Relaxed structures from a DFT study of interstitial C in Si3N4 (P63/m)

They can include metastable forms, forms that only their symmetry keeps from distorting, and reference structures, such as a clean host or a free molecule. Many lattices were held, and may come from another functional. Learned potentials proposed many of the starting structures, and made any amorphous part.

A supercell with the defect (1 C, 96 N and 72 Si atoms, charge +2), relaxed in r2SCAN:
169
Lattice="0 -13.173 0 11.4082 -6.5865 0 -3.8027 6.5865 11.6245" pbc="T T T"
N 8.644 -15.274 0.727
Si 5.365 -14.674 0.727
Si 10.082 -14.282 0.726
N 5.211 -12.961 0.726
N 1.386 -11.199 0.731
N 8.978 -11.205 0.723
Si -0.165 -10.467 0.729
Si 7.39 -10.522 0.723
N 0.021 -8.765 0.726
N 4.82 -8.788 0.728
N 7.611 -8.799 0.725
Si 9.202 -8.165 0.727
Si 1.62 -8.089 0.726
Si 6.22 -7.792 0.727
N 1.403 -6.372 0.726
N 9.079 -6.386 0.728
C 7.328 -4.854 0.73
N 5.022 -4.628 0.727
Si 3.476 -3.848 0.727
N 1.016 -2.171 0.725
N 3.779 -2.162 0.726
Si 2.397 -1.123 0.726
N 7.637 -4.342 1.988
Si 5.877 -5.186 2.127
N 10.426 -17.565 2.188
Si 7.837 -15.687 2.179
N 6.223 -15.136 2.175
N 2.379 -13.37 2.186
N 10.017 -13.365 2.187
Si 5.182 -12.017 2.184
Si 2.216 -11.65 2.193
Si 9.812 -11.641 2.181
N 3.803 -10.982 2.192
N 6.587 -11.006 2.179
Si 4.014 -9.271 2.188
N 10.036 -8.555 2.183
N 2.44 -8.548 2.181
N 6.174 -6.854 2.195
Si 9.158 -5.503 2.213
Si 1.359 -5.43 2.186
N -0.011 -4.384 2.176
N 2.734 -4.378 2.19
Si 0.219 -2.675 2.183
N 8.637 -15.336 3.634
Si 5.381 -14.686 3.644
Si 10.056 -14.309 3.641
N 5.21 -12.967 3.635
N 1.385 -11.198 3.649
N 8.979 -11.203 3.634
Si 7.392 -10.514 3.634
N 0.013 -8.773 3.632
N 4.817 -8.789 3.648
N 7.603 -8.795 3.633
Si 1.609 -8.097 3.635
Si 9.193 -8.14 3.642
N 1.408 -6.379 3.632
N 9.025 -6.39 3.64
N 5.168 -4.64 3.599
Si 3.577 -3.906 3.629
N 1.017 -2.17 3.633
N 3.801 -2.195 3.626
Si 2.416 -1.151 3.635
Si -0.179 -10.479 3.665
Si 6.211 -7.78 3.658
N 7.606 -4.391 4.994
Si 5.184 -12.02 5.09
Si 2.215 -11.661 5.106
N 3.802 -10.986 5.12
N 6.586 -11.004 5.086
Si 4.008 -9.272 5.1
N 2.431 -8.558 5.089
N -1.405 -6.789 5.09
N 6.196 -6.801 5.085
Si 1.382 -5.432 5.087
Si 8.994 -5.423 5.097
Si -1.588 -5.063 5.087
Si 6.01 -5.08 5.063
N 0.002 -4.39 5.082
N 2.789 -4.415 5.081
Si 0.214 -2.676 5.086
Si 7.811 -2.67 5.085
N -1.374 -1.972 5.088
N 6.23 -1.97 5.082
N 2.394 -0.208 5.089
N -1.012 2.179 5.092
N 8.626 -15.356 6.53
N 5.21 -12.967 6.546
N 8.98 -11.203 6.537
Si 7.399 -10.499 6.532
N 0.002 -8.785 6.54
N 7.604 -8.783 6.538
Si 1.592 -8.105 6.537
Si 9.196 -8.106 6.54
Si -1.379 -7.743 6.539
Si 6.222 -7.746 6.542
N 1.41 -6.384 6.536
N 9.009 -6.378 6.535
N 5.189 -4.613 6.517
Si 3.597 -3.917 6.532
N 1.02 -2.179 6.537
N 3.805 -2.199 6.536
Si 5.392 -1.521 6.539
Si 2.421 -1.162 6.535
N 1.383 -11.206 6.562
Si -0.202 -10.499 6.553
N 4.821 -8.772 6.551
Si 5.19 -12.011 7.984
N 6.587 -10.992 7.992
Si 4.007 -9.259 7.996
N 2.425 -8.562 7.997
N -1.413 -6.796 7.989
N 6.197 -6.787 7.986
Si 1.382 -5.434 7.985
Si -1.588 -5.072 7.984
Si 6.016 -5.063 7.976
N 0 -4.399 7.985
N 2.789 -4.421 7.982
N 7.608 -4.389 7.969
Si 0.206 -2.685 7.981
Si 7.821 -2.674 7.986
N -1.372 -1.966 7.988
N 6.234 -1.972 7.989
N 2.4 -0.215 7.994
Si -2.42 1.156 7.991
Si 2.207 1.504 8.017
N -1.015 2.172 7.997
N 3.802 -10.979 8.087
Si 7.424 -10.479 9.418
N 7.617 -8.772 9.445
N 4.833 -8.749 9.446
Si 1.579 -8.099 9.434
Si -1.386 -7.738 9.442
Si 6.251 -7.722 9.436
N 1.409 -6.382 9.442
N -2.421 -4.612 9.439
N 5.18 -4.614 9.432
Si 3.59 -3.929 9.435
N 1.014 -2.2 9.435
N 3.801 -2.209 9.441
Si 5.39 -1.554 9.435
Si -2.195 -1.511 9.442
Si 2.409 -1.193 9.42
N -2.398 0.209 9.443
N 5.224 0.196 9.441
N -2.785 4.414 9.44
N -0.001 -8.782 9.451
N 1.364 1.944 9.479
Si -0.226 2.68 9.451
Si 5.354 -12.09 10.869
N 6.621 -10.977 10.896
Si 4.033 -9.102 10.901
N 2.419 -8.551 10.903
N -1.425 -6.784 10.892
N 6.213 -6.777 10.889
Si 1.379 -5.431 10.892
Si -1.587 -5.063 10.893
Si 6.009 -5.054 10.888
N 0 -4.396 10.898
N 2.786 -4.42 10.892
N 7.594 -4.383 10.892
Si 0.211 -2.685 10.892
Si 7.825 -2.675 10.892
N -1.363 -1.961 10.897
N 6.234 -1.968 10.894
N 2.373 -0.267 10.885
Si -2.444 1.157 10.892
Si 2.075 1.4 10.95
N -1.069 2.208 10.888
N 3.83 -10.93 11.094
